Relaxed structures from a DFT study of an As dangling bond (backed by two Ga and one As) near the interface of Al2O3 on As-terminated GaAs(001)

They can include metastable forms and reference structures, such as a clean host or a free molecule. Learned potentials proposed many of the starting structures, and made any amorphous part.

A reaction's end (Al56As56Ga48H5O78, charge +1), relaxed in r2SCAN:
243
Lattice="11.3358 0 0 0 11.3358 0 -0.0883 -0.3394 31.3893" pbc="T T T"
As 9.622 3.464 0.043
As 3.637 3.516 0.268
As 1.113 6.52 0.265
As 7.546 7.314 0.306
As 0.873 0.404 0.379
H 0.049 5.466 0.516
As 10.328 10.023 0.555
As 4.857 10.156 0.737
As 6.569 0.588 0.918
Ga 8.579 5.284 1.4
Ga 11.162 2.521 1.626
Ga 2.706 5.268 1.691
Ga 5.385 2.675 1.76
Ga 0.039 8.068 1.812
Ga 5.899 8.181 1.877
Ga 2.759 11.021 1.89
Ga 8.579 10.941 2.084
As 7.077 3.974 3.007
As 4.238 6.739 3.047
As 9.844 6.679 3.124
As 1.318 3.851 3.156
As 4.127 1.166 3.289
As 9.94 1.164 3.298
As 1.443 9.485 3.252
As 7.146 9.538 3.454
Ga 5.652 5.33 4.5
Ga 8.415 2.575 4.583
Ga 11.274 5.296 4.565
Ga 2.872 8.072 4.62
Ga 0.006 10.973 4.637
Ga 2.714 2.545 4.687
Ga 8.55 8.044 4.72
Ga 5.608 11.038 4.668
As 7.054 1.12 6.033
As 9.857 3.928 6.038
As 4.229 3.953 6.002
As 1.398 6.685 6.006
As 4.217 9.561 6.043
As 1.376 1.057 6.085
As 7.03 6.683 6.051
As 9.94 9.548 6.059
Ga 5.624 2.526 7.436
Ga 0.02 8.127 7.445
Ga 8.483 10.992 7.429
Ga 11.269 2.482 7.454
Ga 2.813 5.32 7.46
Ga 8.455 5.307 7.483
Ga 5.646 8.155 7.45
Ga 2.809 10.977 7.483
As 4.238 1.088 8.864
As 9.876 1.063 8.885
As 1.38 3.889 8.864
As 7.038 3.897 8.894
As 9.899 6.741 8.859
As 4.221 6.754 8.878
As 1.397 9.542 8.886
As 7.069 9.575 8.86
Ga 2.807 2.485 10.288
Ga 8.455 2.479 10.3
Ga 5.642 5.346 10.289
Ga 11.293 5.308 10.274
Ga 2.809 8.15 10.315
Ga 8.486 8.152 10.28
Ga 5.67 11.018 10.276
Ga 11.296 10.951 10.279
As 1.389 1.03 11.672
As 4.227 3.938 11.699
As 9.84 3.935 11.705
As 1.38 6.702 11.71
As 7.082 6.734 11.723
As 4.242 9.606 11.681
As 9.866 9.56 11.731
As 7.083 1.064 11.751
Ga 11.252 2.443 13.005
Ga 5.684 2.563 13.097
Ga 11.26 8.085 13.1
Ga 5.678 8.21 13.065
Ga 2.839 11.003 13.123
Ga 2.796 5.307 13.153
Ga 8.446 5.32 13.223
Ga 8.492 10.98 13.207
As 1.353 3.764 14.437
As 1.388 9.493 14.448
As 4.255 1.188 14.484
As 4.286 6.806 14.499
As 9.95 1.095 14.55
As 7.023 9.543 14.608
As 7.038 3.883 14.683
As 9.902 6.72 14.653
Ga 11.225 5.037 15.899
Ga 2.831 8.18 15.912
Ga 0.135 10.989 15.881
Ga 5.655 11.135 15.903
Ga 2.797 2.496 15.988
Ga 5.477 5.291 16.01
Ga 8.539 2.442 16.09
Ga 8.503 8.196 16.081
As 1.923 6.058 17.015
As 9.627 10.075 17.109
As 3.697 10.2 17.158
As 1.848 0.611 17.41
As 3.702 4.333 17.445
As 7.048 1.015 17.548
As 10.13 3.611 17.526
As 7.043 6.683 17.506
H 5.962 2.104 17.74
H 1.434 6.248 18.448
Al 8.7 5.229 18.598
H 10.892 7.612 19.131
Al 9.999 9.942 19.377
Al 4.271 10.281 19.49
O 9.746 6.18 19.717
Al 6.371 7.402 19.703
O 10.949 8.295 19.825
O 5.069 8.744 20.017
O 5.317 0.312 20.089
O 8.391 10.147 20.108
O 8.212 4.376 20.178
O 2.241 7.5 20.232
O 2.611 10.339 20.19
Al 7.261 0.164 20.254
O 2.73 2 20.265
Al 1.489 0.587 20.387
O 5.493 3.265 20.421
O 5.121 6.265 20.446
Al 1.29 9.113 20.396
O 0.073 10.587 20.393
O 8.264 1.628 20.549
Al 4.449 1.816 20.574
O 0.253 1.954 20.593
O 0.36 4.64 20.619
Al 3.952 7.564 20.716
Al 7.256 3.094 20.823
O 2.853 4.675 20.817
Al 1.577 5.9 20.803
O 7.687 7.755 20.823
Al 1.536 3.263 20.947
Al 9.906 4.744 20.943
Al 9.448 7.368 21.038
Al 4.604 4.706 21.143
Al 9.981 1.668 21.289
Al 7.846 9.28 21.861
O 9.708 3.267 22.082
O 9.618 8.895 22.06
O 1.047 9.014 22.145
O 7.208 10.955 22.103
O 9.699 6.019 22.211
O 1.764 0.613 22.27
O 4.398 1.716 22.343
O 3.76 7.721 22.446
Al 10.949 10.122 22.387
O 10.145 0.383 22.464
O 1.319 6.355 22.512
O 7.018 2.913 22.595
O 1.472 3.438 22.886
O 4.862 4.549 22.855
O 4.153 10.254 22.903
Al 3.407 0.397 23.01
Al 2.068 7.892 23.036
O 6.683 8.56 23.177
Al 4.934 8.824 23.275
Al 8.574 3.058 23.433
Al 5.454 2.608 23.453
Al 1.34 1.79 23.574
Al 1.31 5.05 23.722
Al 7.511 0.227 23.752
Al 9.53 5.919 23.956
O 8.647 1.535 24.225
O 11.207 10.317 24.18
O 6.015 0.945 24.363
O 8.483 4.498 24.388
O 8.764 7.411 24.437
O 2.742 1.127 24.487
O 8.66 10.399 24.537
Al 10.048 0.397 24.556
O -0.038 1.786 24.613
Al 4.608 5.066 24.594
O 2.763 5.617 24.586
O 11.104 5.366 24.666
O 2.054 8.49 24.674
Al 6.729 7.678 24.828
O 4.948 3.325 24.948
O 4.918 8.244 24.938
O 6.291 5.943 25.022
Al 9.114 8.887 25.358
Al 0.776 9.521 25.414
Al 3.479 9.013 25.822
Al 7.49 4.893 25.855
O 4.256 10.602 25.93
Al 5.616 0.372 26.003
Al 2.862 0.555 26.184
O 7.568 8.519 26.266
O 10.725 8.749 26.298
Al -0.023 1.979 26.406
Al 2.742 6.035 26.388
O 1.921 10.35 26.393
O 10.305 0.492 26.495
O 4.162 5.048 26.482
Al 10.828 5.126 26.522
O 8.985 5.64 26.598
Al 4.728 3.389 26.73
O 4.461 1.519 26.835
O 1.712 1.88 26.806
O 6.999 0.058 26.925
O 10.598 3.463 26.951
O 6.552 3.828 26.966
O 1.154 5.603 26.966
O 3.168 7.687 26.971
Al 7.7 8.399 27.997
Al 11.112 8.673 28.125
Al 10.327 0.298 28.274
O 3.752 3.155 28.419
Al 8.831 5.667 28.384
O 7.407 6.731 28.482
Al 6.943 0.133 28.646
Al 1.737 2.367 28.558
O 10.555 5.522 28.622
O 9.397 8.592 28.622
O 11.201 1.765 28.691
Al 6.819 3.569 28.743
O 1.045 7.615 28.686
O 0.197 10.332 28.661
Al 4.444 1.396 28.753
Al 2.966 7.707 28.77
O 8.49 4.027 28.867
Al 1.054 5.735 28.915
O 5.14 -0.242 28.981
O 6.238 1.928 28.988
O 8.802 0.001 29.113
O 2.66 0.888 29.055
Al 10.533 3.524 29.066
O 1.053 3.89 29.141
O 2.918 5.893 29.075
O 7.097 9.532 29.227
O 4.842 7.787 29.292
O 5.666 4.854 29.399
O 2.947 9.43 29.374
Al 3.91 4.485 29.642
Al 1.753 10.743 29.56
Al 6.104 6.565 29.748
Al 4.765 9.546 29.739
Al 8.79 9.717 29.973
H 6.856 0.415 30.849

A reaction's end (Al56As56Ga48H5O78, charge +1), relaxed in r2SCAN:
243
Lattice="11.3358 0 0 0 11.3358 0 -0.0883 -0.3394 31.3893" pbc="T T T"
As 9.624 3.465 0.047
As 3.635 3.519 0.273
As 1.119 6.525 0.271
As 7.548 7.314 0.309
As 0.873 0.405 0.382
H 0.055 5.47 0.518
As 10.33 10.024 0.558
As 4.86 10.158 0.742
As 6.571 0.59 0.921
Ga 8.584 5.285 1.393
Ga 11.166 2.522 1.621
Ga 2.708 5.272 1.691
Ga 5.386 2.679 1.755
Ga 0.041 8.072 1.81
Ga 5.904 8.183 1.875
Ga 2.761 11.023 1.885
Ga 8.581 10.943 2.081
As 7.08 3.978 2.999
As 4.243 6.743 3.042
As 9.845 6.681 3.119
As 1.32 3.853 3.152
As 1.447 9.487 3.247
As 4.13 1.169 3.283
As 9.943 1.166 3.293
As 7.149 9.541 3.451
Ga 5.656 5.333 4.487
Ga 8.417 2.579 4.569
Ga 11.277 5.299 4.553
Ga 2.876 8.076 4.608
Ga 0.009 10.975 4.625
Ga 2.716 2.547 4.676
Ga 8.555 8.046 4.71
Ga 5.61 11.042 4.656
As 7.057 1.125 6.018
As 9.859 3.931 6.025
As 4.232 3.956 5.985
As 1.401 6.688 5.991
As 7.033 6.687 6.04
As 4.22 9.566 6.031
As 9.943 9.552 6.047
As 1.377 1.059 6.074
Ga 5.626 2.532 7.413
Ga 11.269 2.484 7.435
Ga 2.817 5.323 7.437
Ga 0.025 8.13 7.424
Ga 5.651 8.162 7.432
Ga 8.485 10.998 7.409
Ga 8.459 5.311 7.465
Ga 2.811 10.979 7.465
As 4.24 1.094 8.841
As 1.383 3.894 8.839
As 9.905 6.747 8.838
As 7.072 9.584 8.841
As 9.875 1.067 8.866
As 7.038 3.903 8.872
As 4.223 6.758 8.854
As 1.398 9.545 8.867
Ga 11.301 5.313 10.245
Ga 5.672 11.03 10.25
Ga 2.805 2.488 10.257
Ga 8.452 2.484 10.273
Ga 5.648 5.358 10.261
Ga 2.813 8.151 10.286
Ga 8.494 8.161 10.251
Ga 11.293 10.951 10.255
As 1.386 1.036 11.639
As 4.243 9.61 11.645
As 7.083 1.072 11.73
As 4.228 3.946 11.664
As 9.839 3.947 11.668
As 1.384 6.706 11.688
As 7.088 6.748 11.691
As 9.868 9.561 11.71
Ga 11.23 2.439 12.959
Ga 5.7 8.24 13.026
Ga 5.682 2.582 13.062
Ga 2.807 5.311 13.116
Ga 11.262 8.084 13.078
Ga 2.827 10.995 13.077
Ga 8.46 5.341 13.183
Ga 8.489 10.981 13.182
As 4.266 1.165 14.423
As 1.321 3.783 14.388
As 1.38 9.501 14.423
As 9.948 1.093 14.516
As 4.3 6.838 14.455
As 7.065 3.892 14.636
As 9.895 6.737 14.637
As 7.03 9.552 14.595
Ga 2.655 2.324 15.846
Ga 11.171 5.024 15.879
Ga 5.668 5.453 15.935
Ga 2.866 8.234 15.873
Ga 0.091 10.959 15.87
Ga 5.665 11.15 15.887
Ga 8.534 2.426 16.064
Ga 8.552 8.257 16.09
As 1.862 6.136 16.939
As 3.65 4.386 16.992
As 9.572 10.163 17.148
As 3.714 10.216 17.156
As 1.829 0.581 17.388
As 7.025 1.05 17.526
As 10.126 3.577 17.497
As 7.097 6.721 17.528
H 5.928 2.142 17.675
H 1.608 6.206 18.425
H 3.785 4.259 18.489
Al 8.714 5.194 18.605
Al 10.026 9.845 19.425
Al 4.238 10.268 19.518
O 9.744 6.102 19.704
Al 6.382 7.4 19.742
O 10.886 8.33 19.957
O 5.056 8.73 20.017
O 5.312 0.293 20.107
O 8.393 10.131 20.121
O 8.181 4.333 20.159
O 2.218 7.48 20.231
O 2.564 10.311 20.177
Al 7.262 0.121 20.331
O 2.723 1.982 20.27
O 5.461 3.258 20.429
O 5.107 6.253 20.436
Al 1.175 9.07 20.401
O 0.06 10.653 20.412
Al 1.471 0.564 20.457
O 8.242 1.601 20.573
Al 4.438 1.793 20.606
O 0.254 1.957 20.624
O 0.355 4.624 20.638
Al 3.925 7.556 20.712
Al 7.234 3.07 20.83
O 2.848 4.676 20.789
Al 1.544 5.904 20.817
O 7.74 7.738 20.798
Al 9.886 4.755 20.949
Al 9.592 7.417 20.929
Al 1.526 3.258 20.967
Al 4.593 4.708 21.177
Al 9.976 1.656 21.303
Al 7.865 9.223 21.887
O 9.686 3.266 22.08
O 7.207 10.912 22.14
O 9.737 6.056 22.188
O 9.602 8.898 22.154
O 1.056 9.046 22.176
O 1.775 0.619 22.305
O 4.394 1.704 22.37
O 3.755 7.718 22.445
Al 10.926 10.115 22.415
O 10.139 0.395 22.505
O 1.33 6.36 22.528
O 7 2.906 22.606
O 1.486 3.442 22.902
O 4.848 4.563 22.878
O 4.163 10.246 22.919
Al 3.407 0.383 23.046
Al 2.066 7.911 23.04
O 6.675 8.512 23.172
Al 4.934 8.805 23.278
Al 8.564 3.061 23.438
Al 5.458 2.575 23.485
Al 1.348 1.799 23.602
Al 1.31 5.056 23.734
Al 7.519 0.215 23.775
Al 9.534 5.935 23.919
O 8.637 1.544 24.245
O 11.214 10.336 24.207
O 6.015 0.933 24.381
O 8.487 4.511 24.38
O 2.746 1.124 24.517
O 8.748 7.395 24.466
Al 10.05 0.409 24.568
O -0.036 1.804 24.633
Al 4.604 5.063 24.614
O 2.76 5.61 24.609
O 8.662 10.406 24.575
O 11.097 5.371 24.665
O 2.062 8.494 24.687
Al 6.737 7.662 24.835
O 4.921 8.236 24.945
O 4.943 3.319 24.962
O 6.286 5.932 25.041
Al 9.114 8.881 25.365
Al 0.78 9.524 25.427
Al 3.487 8.999 25.829
Al 7.5 4.892 25.858
Al 5.614 0.36 26.021
O 4.253 10.592 25.95
Al 2.858 0.547 26.211
O 7.562 8.52 26.276
O 10.727 8.744 26.306
Al -0.021 1.986 26.424
Al 2.736 6.027 26.404
O 1.915 10.349 26.423
O 10.302 0.506 26.513
O 4.157 5.039 26.504
Al 10.82 5.127 26.507
O 8.988 5.631 26.618
Al 4.731 3.382 26.743
O 1.713 1.881 26.826
O 6.999 0.055 26.94
O 4.463 1.512 26.852
O 10.603 3.471 26.973
O 6.557 3.823 26.972
O 1.139 5.608 26.976
O 3.169 7.68 26.983
Al 7.699 8.397 28.003
Al 11.111 8.674 28.129
Al 10.326 0.304 28.288
O 3.75 3.15 28.433
Al 8.832 5.664 28.4
O 7.409 6.73 28.494
Al 1.739 2.368 28.575
O 9.396 8.592 28.63
Al 6.944 0.133 28.659
O 11.203 1.768 28.71
Al 6.819 3.567 28.748
O 10.551 5.521 28.664
O 1.043 7.618 28.697
O 0.191 10.333 28.675
Al 4.446 1.394 28.765
Al 2.962 7.706 28.778
O 8.487 4.024 28.883
Al 1.047 5.737 28.919
O 5.141 -0.243 28.995
O 6.237 1.927 29.002
O 8.801 0.003 29.128
O 2.662 0.885 29.07
Al 10.537 3.533 29.069
O 2.913 5.893 29.08
O 1.059 3.894 29.155
O 7.097 9.529 29.238
O 4.841 7.785 29.302
O 5.664 4.852 29.405
O 2.946 9.428 29.385
Al 3.907 4.487 29.644
Al 1.751 10.741 29.561
Al 4.765 9.544 29.745
Al 6.103 6.563 29.751
Al 8.791 9.715 29.976
H 6.86 0.414 30.854

A reaction's end (Al56As56Ga48H5O78, charge +1), relaxed in r2SCAN:
243
Lattice="11.3358 0 0 0 11.3358 0 -0.0883 -0.3394 31.3893" pbc="T T T"
As 10.116 4 0.2
As 3.599 3.555 0.267
As 1.153 6.573 0.29
As 7.488 7.32 0.342
As 0.846 0.396 0.383
H 11.286 5.264 0.373
As 10.294 10.017 0.562
As 4.814 10.146 0.731
As 6.516 0.575 0.934
Ga 8.476 5.389 1.559
Ga 11.247 2.474 1.723
Ga 2.682 5.287 1.712
Ga 5.317 2.667 1.758
Ga 0.02 8.051 1.824
Ga 5.843 8.186 1.902
Ga 2.725 11.009 1.906
Ga 8.533 10.919 2.088
As 7.025 3.944 3.032
As 4.199 6.745 3.089
As 1.333 3.862 3.225
As 9.829 6.709 3.201
As 4.093 1.156 3.311
As 9.882 1.163 3.302
As 1.408 9.479 3.275
As 7.106 9.533 3.478
Ga 5.617 5.335 4.535
Ga 8.381 2.574 4.624
Ga 11.247 5.286 4.621
Ga 2.71 2.533 4.744
Ga 2.829 8.071 4.662
Ga 5.576 11.034 4.698
Ga 11.31 10.974 4.654
Ga 8.513 8.068 4.778
As 4.216 3.947 6.043
As 1.366 6.681 6.05
As 1.342 1.049 6.111
As 7.022 1.112 6.064
As 9.823 3.917 6.074
As 7 6.677 6.081
As 4.182 9.557 6.072
As 9.912 9.563 6.097
Ga 5.597 2.515 7.486
Ga 11.237 2.468 7.494
Ga 2.783 5.307 7.505
Ga 8.418 5.297 7.524
Ga -0.021 8.122 7.493
Ga 5.605 8.143 7.486
Ga 2.768 10.965 7.519
Ga 8.448 10.989 7.478
As 4.2 1.072 8.893
As 9.847 1.052 8.921
As 1.349 3.871 8.896
As 7.009 3.886 8.932
As 4.191 6.738 8.913
As 9.858 6.727 8.895
As 1.364 9.531 8.923
As 7.03 9.559 8.887
Ga 2.769 2.464 10.337
Ga 8.426 2.465 10.344
Ga 5.605 5.326 10.341
Ga 11.261 5.294 10.319
Ga 8.427 8.125 10.325
Ga 11.262 10.939 10.329
Ga 5.626 10.995 10.315
Ga 2.772 8.13 10.36
As 1.359 1.008 11.72
As 4.184 3.918 11.73
As 9.811 3.914 11.744
As 1.354 6.676 11.744
As 9.827 9.527 11.745
As 4.21 9.575 11.717
As 7.042 1.045 11.767
As 7.034 6.71 11.777
Ga 11.241 2.448 13.069
Ga 5.645 2.538 13.131
Ga 11.21 8.059 13.138
Ga 5.602 8.161 13.147
Ga 2.765 5.287 13.22
Ga 8.446 10.94 13.216
Ga 2.807 10.963 13.177
Ga 8.416 5.295 13.279
As 9.885 1.065 14.541
As 4.218 1.16 14.503
As 1.319 3.776 14.501
As 1.361 9.423 14.477
As 4.188 6.792 14.585
As 6.981 9.528 14.623
As 6.983 3.867 14.703
As 9.911 6.661 14.69
Ga 0.131 11.011 15.849
Ga 5.579 11.08 15.937
Ga 2.777 2.489 16.013
Ga 8.494 2.416 16.088
Ga -0.04 5.065 16.073
Ga 5.419 5.274 16.058
Ga 2.595 7.981 16.076
Ga 8.457 8.134 16.069
As 9.808 9.842 17.097
As 3.627 10.128 17.161
As 1.824 0.594 17.396
As 7.055 0.935 17.513
As 10.093 3.52 17.509
As 3.649 4.3 17.483
As 1.748 6.019 17.512
As 7.06 6.643 17.499
H 6.017 2.038 17.772
H 4.254 7.597 18.132
H 4.167 6.86 18.218
Al 8.725 5.197 18.569
Al 10.074 9.854 19.43
Al 4.278 10.284 19.497
O 9.769 6.127 19.64
Al 6.444 7.415 19.721
O 10.949 8.345 19.95
O 5.348 0.318 20.069
O 8.202 4.366 20.142
O 5.15 8.786 20.058
O 8.45 10.163 20.085
O 2.748 2.005 20.231
O 2.317 7.606 20.195
O 2.618 10.379 20.181
Al 7.29 0.135 20.276
Al 1.507 0.6 20.39
O 5.502 3.263 20.393
Al 1.563 5.946 20.425
Al 1.251 9.111 20.374
O 0.091 10.677 20.381
O 8.267 1.619 20.531
Al 4.462 1.816 20.543
O 5.187 6.281 20.457
O 0.282 1.975 20.578
O 0.366 4.623 20.553
O 2.864 4.709 20.715
Al 4.001 7.584 20.691
Al 7.262 3.09 20.789
O 7.8 7.767 20.771
Al 1.56 3.303 20.884
Al 9.923 4.766 20.878
Al 9.641 7.429 20.881
Al 4.6 4.716 21.083
Al 10.008 1.679 21.25
Al 7.907 9.242 21.853
O 9.718 3.282 22.041
O 9.752 6.067 22.12
O 9.645 8.921 22.13
O 1.105 9.097 22.15
O 7.234 10.924 22.095
O 1.786 0.631 22.262
O 4.416 1.705 22.315
O 1.356 6.379 22.315
O 3.812 7.723 22.428
Al 10.972 10.144 22.359
O 10.162 0.42 22.469
O 7.028 2.923 22.568
O 1.514 3.454 22.818
O 4.846 4.521 22.808
Al 2.09 7.885 22.934
Al 3.417 0.402 22.991
O 4.169 10.261 22.979
O 6.711 8.533 23.155
Al 4.966 8.819 23.248
Al 5.458 2.631 23.403
Al 8.589 3.074 23.384
Al 1.37 1.828 23.523
Al 1.336 5.104 23.526
Al 7.527 0.24 23.725
Al 9.545 5.954 23.828
O 8.655 1.564 24.209
O 11.222 10.35 24.166
O 6.03 0.952 24.343
O 8.52 4.525 24.34
O 8.772 7.394 24.439
Al 10.065 0.425 24.482
O 2.76 1.158 24.472
Al 4.6 5.068 24.529
O 11.127 5.386 24.542
O 2.756 5.634 24.495
O 8.671 10.429 24.541
O -0.013 1.825 24.566
O 2.073 8.449 24.62
Al 6.751 7.676 24.801
O 4.99 3.342 24.92
O 4.951 8.253 24.926
O 6.293 5.942 24.993
Al 9.134 8.899 25.308
Al 0.803 9.498 25.339
Al 7.514 4.906 25.795
Al 3.496 9.012 25.764
Al 5.629 0.379 25.97
O 4.266 10.606 25.95
Al 2.869 0.54 26.144
Al 0.011 1.997 26.331
Al 10.844 5.128 26.336
Al 2.71 6.066 26.275
O 7.597 8.515 26.253
O 10.748 8.755 26.258
O 1.928 10.332 26.344
O 4.107 5.043 26.432
O 10.318 0.551 26.484
O 9.025 5.608 26.593
Al 4.736 3.408 26.686
O 4.48 1.536 26.818
O 1.717 1.853 26.812
O 7.002 0.071 26.915
O 10.666 3.495 26.922
O 6.571 3.867 26.946
O 1.116 5.657 26.904
O 3.167 7.689 26.932
Al 7.741 8.399 27.977
Al 11.14 8.71 28.065
Al 10.342 0.351 28.247
O 3.764 3.161 28.411
Al 8.864 5.636 28.37
Al 1.763 2.376 28.543
O 7.464 6.731 28.508
Al 6.955 0.138 28.626
O 9.435 8.628 28.598
O 0.207 10.37 28.643
Al 4.464 1.404 28.715
O 11.19 1.81 28.744
Al 6.837 3.574 28.702
O 10.56 5.512 28.723
O 1.047 7.632 28.66
Al 2.97 7.713 28.726
Al 1.054 5.756 28.83
Al 10.581 3.572 28.925
O 8.534 3.976 28.879
O 5.157 -0.233 28.99
O 6.258 1.938 28.985
O 8.819 0.053 29.111
O 2.677 0.902 29.072
O 1.092 3.918 29.085
O 2.909 5.911 29.071
O 7.141 9.543 29.211
O 4.862 7.799 29.266
O 5.68 4.859 29.383
O 2.947 9.437 29.352
Al 1.761 10.758 29.536
Al 3.91 4.503 29.614
Al 6.116 6.571 29.727
Al 4.755 9.553 29.718
Al 8.832 9.758 29.923
H 6.811 0.397 30.866

A reaction's end (Al56As56Ga48H5O78, charge +1), relaxed in r2SCAN:
243
Lattice="11.3358 0 0 0 11.3358 0 -0.0883 -0.3394 31.3893" pbc="T T T"
As 9.623 3.474 0.041
As 3.637 3.524 0.267
As 1.116 6.531 0.264
As 7.543 7.318 0.306
As 0.873 0.408 0.379
H 0.053 5.476 0.518
As 10.328 10.029 0.554
As 4.857 10.161 0.736
As 6.568 0.594 0.918
Ga 8.581 5.291 1.401
Ga 11.164 2.531 1.625
Ga 2.707 5.277 1.691
Ga 5.386 2.682 1.76
Ga 0.042 8.075 1.814
Ga 5.9 8.188 1.88
Ga 2.76 11.027 1.891
Ga 8.581 10.948 2.084
As 7.08 3.98 3.01
As 4.241 6.746 3.052
As 9.847 6.686 3.128
As 1.322 3.859 3.159
As 4.131 1.172 3.291
As 9.944 1.171 3.299
As 1.446 9.491 3.256
As 7.149 9.545 3.456
Ga 5.657 5.337 4.504
Ga 8.421 2.582 4.587
Ga 11.279 5.304 4.569
Ga 2.876 8.08 4.625
Ga 0.011 10.981 4.641
Ga 2.72 2.553 4.69
Ga 8.555 8.052 4.724
Ga 5.614 11.046 4.673
As 7.061 1.127 6.04
As 9.865 3.935 6.045
As 4.236 3.959 6.008
As 1.404 6.692 6.014
As 4.224 9.568 6.05
As 1.383 1.064 6.091
As 7.037 6.691 6.056
As 9.946 9.556 6.065
Ga 5.632 2.533 7.444
Ga 8.491 11 7.439
Ga 11.279 2.489 7.461
Ga 2.822 5.327 7.468
Ga 8.463 5.315 7.489
Ga 0.027 8.136 7.453
Ga 5.655 8.163 7.458
Ga 2.817 10.984 7.49
As 4.248 1.094 8.874
As 9.886 1.071 8.894
As 1.393 3.894 8.875
As 7.048 3.905 8.902
As 9.907 6.749 8.869
As 4.232 6.76 8.887
As 1.406 9.55 8.895
As 7.079 9.582 8.872
Ga 2.822 2.491 10.302
Ga 8.467 2.488 10.309
Ga 11.305 5.316 10.281
Ga 5.655 5.354 10.301
Ga 2.821 8.157 10.323
Ga 8.496 8.159 10.295
Ga -0.029 10.959 10.29
Ga 5.68 11.025 10.289
As 1.401 1.038 11.686
As 4.247 3.943 11.716
As 9.852 3.947 11.716
As 1.393 6.706 11.718
As 7.094 6.739 11.741
As 4.251 9.611 11.694
As 9.88 9.567 11.744
As 7.097 1.072 11.76
Ga 11.264 2.459 13.015
Ga 5.71 2.571 13.118
Ga 11.277 8.089 13.109
Ga 5.689 8.22 13.082
Ga 2.848 11.008 13.139
Ga 2.809 5.311 13.162
Ga 8.465 5.33 13.243
Ga 8.503 10.988 13.218
As 4.272 1.193 14.492
As 1.369 3.772 14.454
As 4.296 6.805 14.515
As 1.4 9.491 14.466
As 9.98 1.095 14.558
As 7.043 9.547 14.618
As 7.073 3.886 14.715
As 9.918 6.739 14.672
Ga 11.263 5.076 15.907
Ga 2.859 8.197 15.93
Ga 0.134 10.966 15.908
Ga 5.676 11.139 15.906
Ga 2.812 2.489 15.998
Ga 5.503 5.302 16.028
Ga 8.563 2.398 16.113
Ga 8.548 8.24 16.113
As 1.962 6.053 17.051
As 9.597 10.147 17.148
As 3.725 10.206 17.17
As 1.865 0.602 17.411
As 10.146 3.661 17.541
As 3.731 4.321 17.455
As 7.038 6.725 17.506
As 7.061 1.01 17.566
H 5.975 2.108 17.747
H 1.438 6.199 18.494
Al 8.658 5.249 18.586
H 0.095 4.373 19.431
Al 10.05 9.82 19.407
Al 4.263 10.253 19.512
O 9.714 6.095 19.738
Al 6.411 7.393 19.739
O 10.919 8.303 19.964
O 5.102 8.739 20.046
O 5.335 0.276 20.096
O 8.426 10.115 20.121
O 2.753 1.952 20.246
O 8.094 4.366 20.163
O 2.278 7.517 20.213
O 2.591 10.303 20.183
Al 7.293 0.115 20.273
Al 1.485 0.546 20.362
O 5.459 3.232 20.41
O 0.335 4.586 20.391
O 5.12 6.253 20.445
Al 1.206 9.073 20.398
O 0.074 10.639 20.401
O 8.266 1.61 20.548
Al 4.461 1.763 20.576
O 0.273 1.975 20.576
Al 1.591 5.934 20.676
Al 3.97 7.572 20.726
Al 7.209 3.042 20.808
O 2.813 4.646 20.775
O 7.759 7.733 20.819
Al 1.612 3.188 20.964
Al 9.693 4.777 20.982
Al 9.61 7.441 20.951
Al 4.586 4.689 21.114
Al 9.994 1.663 21.265
Al 7.873 9.236 21.878
O 9.684 3.283 22.052
O 7.224 10.926 22.111
O 9.739 6.056 22.208
O 9.618 8.909 22.159
O 1.064 9.029 22.171
O 1.758 0.63 22.256
O 4.388 1.69 22.344
O 1.288 6.31 22.406
Al 10.95 10.133 22.392
O 10.164 0.419 22.479
O 3.753 7.695 22.455
O 6.999 2.893 22.585
O 1.43 3.438 22.834
O 4.82 4.536 22.828
O 4.134 10.24 22.912
Al 3.382 0.38 23.009
Al 2.05 7.856 23.015
O 6.667 8.537 23.172
Al 4.921 8.811 23.276
Al 8.556 3.052 23.422
Al 5.449 2.566 23.456
Al 1.313 1.781 23.565
Al 1.28 5.056 23.678
Al 7.516 0.213 23.752
Al 9.518 5.938 23.942
O 8.637 1.539 24.225
O 11.23 10.361 24.185
O 6.015 0.932 24.361
O 8.472 4.505 24.359
O 2.72 1.127 24.481
O 2.729 5.631 24.537
O 8.731 7.403 24.455
Al 10.049 0.411 24.561
O -0.051 1.824 24.616
Al 4.59 5.057 24.561
O 11.094 5.376 24.645
O 8.666 10.409 24.557
O 2.032 8.446 24.666
Al 6.717 7.671 24.827
O 4.946 3.32 24.931
O 4.906 8.241 24.942
O 6.271 5.934 25.003
Al 9.097 8.886 25.358
Al 0.77 9.506 25.393
Al 7.477 4.893 25.834
Al 3.463 9.015 25.814
O 4.251 10.603 25.925
Al 5.613 0.369 26.004
Al 2.855 0.549 26.177
Al 2.717 6.052 26.346
O 7.548 8.525 26.268
O 10.716 8.749 26.285
Al -0.025 1.99 26.41
O 4.121 5.04 26.438
O 1.927 10.327 26.372
O 10.302 0.508 26.496
Al 10.818 5.133 26.508
O 8.973 5.63 26.586
Al 4.713 3.393 26.715
O 4.455 1.522 26.827
O 1.708 1.872 26.807
O 6.996 0.064 26.927
O 1.141 5.615 26.949
O 10.597 3.473 26.953
O 6.535 3.838 26.955
O 3.162 7.685 26.963
Al 7.693 8.407 27.998
Al 11.108 8.681 28.113
Al 10.325 0.307 28.273
O 3.746 3.162 28.41
Al 8.823 5.666 28.373
O 7.407 6.738 28.482
Al 6.94 0.14 28.648
Al 1.735 2.372 28.556
O 10.547 5.53 28.615
O 9.394 8.606 28.614
Al 4.44 1.402 28.746
O 11.2 1.774 28.691
Al 6.808 3.576 28.732
O 1.04 7.621 28.676
O 0.198 10.34 28.652
Al 2.964 7.708 28.76
O 8.48 4.029 28.86
Al 1.049 5.744 28.901
O 5.136 -0.237 28.979
O 6.231 1.934 28.983
O 8.801 0.01 29.113
O 2.658 0.893 29.056
Al 10.531 3.533 29.06
O 1.051 3.9 29.13
O 2.911 5.899 29.074
O 7.096 9.541 29.23
O 4.841 7.793 29.286
O 5.658 4.862 29.389
O 2.943 9.432 29.368
Al 3.902 4.492 29.637
Al 1.75 10.747 29.559
Al 6.101 6.571 29.745
Al 4.76 9.551 29.736
Al 8.79 9.725 29.97
H 6.856 0.422 30.849
